Relaxed surfaces of LaAlCu (P-62m)

Miller indices refer to the conventional cell with roughly a = 7.3 Å, c = 4.2 Å. A slab's termination, or an adsorbate's site, needn't be the most stable one. Unless it was free, the lattice is the bulk crystal's, which may come from another functional.

A (10-10) slab (6 Al, 6 Cu and 6 La atoms), relaxed in r2SCAN+rVV10:
18
Lattice="4.2 0 0 0 7.2124 0 0 0 27.1825" pbc="T T F"
La 2.1 1.351 7.908
Cu 0 3.647 8.523
Al 0 6.371 9.109
Al 0 1.615 10.402
La 2.1 4.226 10.409
Cu 2.1 0.02 10.528
Al 0 6.392 11.882
Cu 0 3.665 12.521
La 2.1 1.562 13.065
La 2.1 5.168 14.118
Cu 0 0.059 14.661
Al 0 2.785 15.3
Cu 2.1 3.626 16.655
La 2.1 0.62 16.774
Al 0 5.221 16.781
Al 0 2.765 18.074
Cu 0 0.041 18.659
La 2.1 4.957 19.274

A (11-21) slab (12 Al, 12 Cu and 12 La atoms), relaxed in r2SCAN+rVV10 with the first 18 atoms held:
36
Lattice="8.3462 0 0 -1.0028 8.2857 0 0 0 25.3577" pbc="T T F"
Cu 7.343 5.147 10.556
Cu 4.227 7.909 10.556
La 5.813 2.566 10.764
La 1.849 6.079 10.764
Al 2.812 1.062 11.169
Al 0.717 2.919 11.169
La 7.079 7.987 11.508
Cu 3.17 3.577 11.924
Al 4.926 5.558 12.066
Cu 7.343 2.008 13.292
Cu 1.111 7.531 13.292
La 4.965 0.178 13.5
La -0.42 4.951 13.5
Al 4.926 3.447 13.905
Al 2.83 5.304 13.905
La 1.849 2.086 14.244
Cu 5.284 5.962 14.66
Al 7.039 7.942 14.802
La 3.597 0.336 7.96
Cu 5.358 2.625 8.042
La -0.099 3.612 7.96
Cu 1.962 5.634 8.042
Al 6.971 0.505 8.459
Al -0.336 6.981 8.459
La 4.98 5.619 8.75
Al 2.819 3.181 9.248
Cu 1.041 1.175 9.28
Cu 4.125 1.505 16.239
Cu 0.999 4.276 16.239
La 6.941 2.566 16.403
La 1.713 7.199 16.403
Al 7.029 5.86 16.612
Al 4.973 7.683 16.612
La 3.923 4.426 16.904
Cu 0.096 0.108 17.126
Al 1.738 1.961 17.352

A (11-20) slab (9 Al, 9 Cu and 9 La atoms), relaxed in r2SCAN+rVV10 with the first 9 atoms held:
27
Lattice="4.2 0 0 0 12.4923 0 0 0 25.2772" pbc="T T F"
Al 0 6.246 11.426
La 2.1 3.598 11.514
La 2.1 8.894 11.514
La 2.1 0 12.494
Cu 0 2.082 13.043
Cu 2.1 6.246 13.043
Cu 0 10.41 13.043
Al 0 4.846 13.851
Al 0 7.646 13.851
Al 0 0 7.944
La 2.1 2.412 7.856
La 2.1 10.081 7.856
La 2.1 6.246 8.951
Cu 0 4.081 9.427
Cu 0 8.411 9.427
Cu 2.1 0 9.562
Al 0 1.424 10.234
Al 0 11.068 10.234
Al 0 0 14.942
La 2.1 2.636 15.157
La 2.1 9.856 15.157
La 2.1 6.246 16.14
Cu 0 3.926 16.59
Cu 0 8.566 16.59
Cu 2.1 0 16.659
Al 0 1.343 17.301
Al 0 11.149 17.301

A (20-21) slab (15 Al, 15 Cu and 15 La atoms), relaxed in r2SCAN+rVV10 with the first 15 atoms held:
45
Lattice="7.2124 0 0 3.6062 10.4678 0 0 0 27.3354" pbc="T T F"
La 3.058 5.056 11.579
Cu 7.212 5.056 11.579
Al 8.021 7.576 11.709
Cu 3.606 2.128 11.997
La 5.683 10.006 11.96
Al 5.596 6.741 12.832
Cu 7.212 0.886 13.668
La 5.683 3.475 13.704
Al 8.021 5.905 13.956
La 3.058 8.426 14.085
Cu 7.212 8.426 14.085
Al 4.414 0.479 14.215
La 2.077 2.909 14.466
Cu 3.606 5.498 14.503
Al 5.596 10.111 15.338
Al 9.3 10.382 8.212
La 9.104 7.235 8.716
La 3.005 1.726 8.868
Cu 3.459 4.587 8.935
Al 4.439 9.584 9.009
Cu 7.164 1.602 9.291
Al 8.027 4.122 9.254
Cu 7.112 9.338 9.296
La 5.736 6.585 9.405
Al 5.565 3.349 10.24
Cu 3.599 7.929 11.038
La 5.633 0.129 11.348
Al 8.083 2.553 11.458
La 5.673 6.846 16.104
Cu 7.202 4.295 16.297
La 6.658 1.313 16.521
Al 7.976 9.301 16.492
Cu 3.562 1.338 16.584
Al 4.479 3.83 16.694
La 9.293 6.317 16.978
Cu 3.646 8.916 17.113
Al 1.966 3.062 17.948
Cu 6.956 7.681 18.513
Cu 3.702 4.78 18.849
La 5.689 10.316 18.783
Al 4.439 2.214 18.908
Al 4.461 7.232 19.13
Cu 6.987 1.783 19.203
La 6.645 4.722 19.274
La 9.144 9.436 19.432

A (21-30) slab (15 Al, 15 Cu and 15 La atoms), relaxed in r2SCAN+rVV10 with the first 13 atoms held:
45
Lattice="4.2 0 0 0 19.0822 0 0 0 26.6571" pbc="T T F"
La 2.1 10.741 11.541
Cu 0 17.719 11.755
Cu 2.1 13.63 12.542
La 2.1 3.675 12.901
Al 0 15.158 13.071
La 2.1 7.393 13.184
Al 0 1.058 13.315
Cu 0 9.541 13.329
Al 0 12.408 13.6
La 2.1 17.556 13.902
Cu 0 5.452 14.116
Cu 2.1 1.363 14.902
La 2.1 10.49 15.261
Cu 2.1 -0.001 8.237
La 2.1 8.901 8.185
Al 0 1.364 8.474
La 2.1 12.904 8.544
Al 0 6.537 8.67
Cu 0 15.175 8.786
La 2.1 4.037 8.875
Al 0 17.801 8.925
Cu 0 10.895 9.391
Cu 2.1 6.786 10.277
La 2.1 15.94 10.529
Al 0 8.348 10.665
Cu 0 2.879 10.761
La 2.1 0.651 10.895
Al 0 13.321 10.938
Al 0 5.509 11.153
Al 0 2.845 15.477
La 2.1 14.199 15.482
Al 0 7.912 15.63
Cu 0 16.409 15.866
Al 0 0.086 15.961
La 2.1 5.342 16.295
Cu 0 12.241 16.642
Cu 2.1 8.266 17.338
Al 0 9.659 17.736
La 2.1 1.967 17.941
Cu 0 4.322 17.927
La 2.1 17.085 17.919
Al 0 14.485 17.974
Al 0 6.985 18.16
Cu 0 0.014 18.478
La 2.1 11.992 18.714

A (21-31) slab (15 Al, 15 Cu and 15 La atoms), relaxed in r2SCAN+rVV10 with the first 17 atoms held:
45
Lattice="8.3462 0 0 1.1108 11.0157 0 0 0 25.3041" pbc="T T F"
Cu 3.17 4.484 10.751
Cu 1.111 8.655 11.094
La 3.963 9.609 11.063
La 8.082 0.627 11.31
La 7.926 6.206 11.936
Al 2.83 6.649 12.241
Cu 7.343 3.304 12.466
Al 7.039 9.428 12.454
Al 4.926 4.85 12.702
Cu 5.284 7.474 12.808
La 4.965 1.583 13.121
Cu 2.114 0.628 13.151
La 1.849 3.617 13.368
La 1.694 9.196 13.994
Al 4.944 9.639 14.299
Al 8.042 1.401 14.512
Cu 1.111 6.293 14.523
La 3.586 0.444 7.751
Al 7.003 0.539 8.228
Al 2.638 3.376 8.468
Cu 4.046 8.592 8.52
Al 1.778 9.892 8.648
Cu 0.904 1.516 8.883
La 1.994 6.528 8.908
La 7.05 8.671 9.189
Cu 7.36 5.697 9.334
La 5.734 3.303 9.547
Al 0.634 3.711 10.171
Cu 5.169 0.336 10.283
Al 4.913 6.438 10.313
Al 2.86 1.871 10.644
Al 7.059 7.877 14.721
Cu 7.406 10.469 14.803
La 7.006 4.572 15.308
Cu 4.157 3.552 15.363
La 3.945 6.573 15.411
La 2.71 1.206 16.243
Al 5.979 1.607 16.34
Al 1.785 4.365 16.464
Cu 3.146 9.383 16.475
Cu 8.469 2.442 16.647
Al 9.137 10.852 16.784
Cu 6.38 6.889 17.024
La 0.791 7.567 17.249
La 6.082 9.675 17.364

A (10-11) slab (18 Al, 18 Cu and 18 La atoms), relaxed in r2SCAN+rVV10:
54
Lattice="7.2124 0 0 0 15.0538 0 0 0 26.096" pbc="T T F"
La 3.067 13.946 7.844
Cu 0.051 13.759 8.199
Cu 3.54 1.509 8.767
Al 0.908 0.998 8.887
Al 4.28 8.425 8.904
Cu 6.418 7.101 9.067
La 2.03 4.091 9.179
La 5.67 11.501 9.264
Al 5.564 14.98 9.515
La 5.815 3.264 9.642
Al 1.916 7.389 9.638
La 2.111 10.692 9.801
Al 4.374 6.221 10.355
Al 0.966 13.747 10.431
Cu 3.603 13.147 10.612
Cu 0.177 5.654 10.678
Cu 7.208 1.152 11.295
La 3.062 1.108 11.467
Cu 3.611 8.608 11.457
La 6.628 8.662 11.456
Cu 3.737 4.015 11.645
Cu 0.085 11.552 11.738
Al 0.836 3.505 12.127
Al 4.385 11.017 12.209
La 5.779 14.031 12.718
La 2.2 6.464 12.836
Al 5.619 2.389 12.982
Al 2.013 9.825 13.114
La 5.806 5.75 13.26
La 2.173 13.237 13.378
Al 0.779 1.197 13.887
Al 4.442 8.71 13.97
Cu 3.691 0.662 14.358
Cu 0.131 8.199 14.451
Cu 0.005 3.606 14.639
La 3.021 3.552 14.64
La 6.668 11.106 14.629
Cu 3.602 11.062 14.801
Cu 3.783 6.56 15.418
Cu 7.209 14.121 15.484
Al 0.768 5.993 15.741
Al 4.572 13.521 15.665
La 5.718 1.522 16.295
Al 5.522 4.825 16.458
La 2.209 8.95 16.454
Al 1.958 12.288 16.581
La 2.064 0.713 16.833
La 5.636 8.123 16.917
Cu 2.812 5.113 17.029
Al 0.674 3.789 17.192
Al 4.514 11.216 17.209
Cu 7.146 10.705 17.329
Cu 3.657 13.509 17.897
La 6.674 13.322 18.252

A (30-31) slab (18 Al, 18 Cu and 18 La atoms), relaxed in r2SCAN+rVV10 with the first 21 atoms held:
54
Lattice="7.2124 0 0 3.6062 14.0633 0 0 0 26.8325" pbc="T T F"
Al 5.596 3.763 11.551
Cu 3.606 8.451 11.551
Cu 7.212 13.139 11.551
La 5.683 10.584 11.976
Al 8.021 8.148 12.162
La 3.058 5.645 12.484
Cu 7.212 5.645 12.484
Al 0.808 3.141 12.805
La 5.683 0.705 12.991
Cu 3.606 2.838 13.416
Al 5.596 7.526 13.416
Cu 3.606 12.214 13.416
La 2.077 0.284 13.842
Al 8.021 11.911 14.027
La 3.058 9.408 14.349
Cu 7.212 9.408 14.349
Al 8.021 6.904 14.671
La 5.683 4.468 14.856
Cu 7.212 1.914 15.282
Cu 3.606 6.601 15.282
Al 5.596 11.289 15.282
Cu 3.473 0.915 8.126
La 5.841 3.066 8.339
Al 0.868 0.599 8.56
La 6.652 12.154 8.627
Cu 3.707 12.174 9.041
Al 4.418 9.69 9.143
La 1.973 7.335 9.28
Al 5.596 0.016 9.568
Cu 3.514 4.693 9.752
Cu 6.983 9.34 9.786
La 5.68 6.746 10.086
Al 8.035 4.379 10.3
La 3.034 1.966 10.608
Cu 7.197 1.87 10.665
Al 4.488 13.484 11.01
La 9.27 11.011 11.119
La 2.026 3.976 15.586
Al 4.479 1.581 15.858
La 10.237 13.069 16.222
Cu 7.185 13.172 16.167
Al 8.037 10.699 16.51
La 5.713 8.274 16.723
Cu 3.592 10.385 17.069
Al 1.968 0.933 17.268
Cu 7.131 5.618 17.35
La 9.182 7.838 17.549
Al 4.443 5.388 17.691
Cu 3.527 2.879 17.851
La 6.609 2.846 18.227
Al 4.455 0.38 18.261
La 5.862 11.964 18.516
Al 2.083 4.798 18.611
Cu 7.065 0.025 18.694
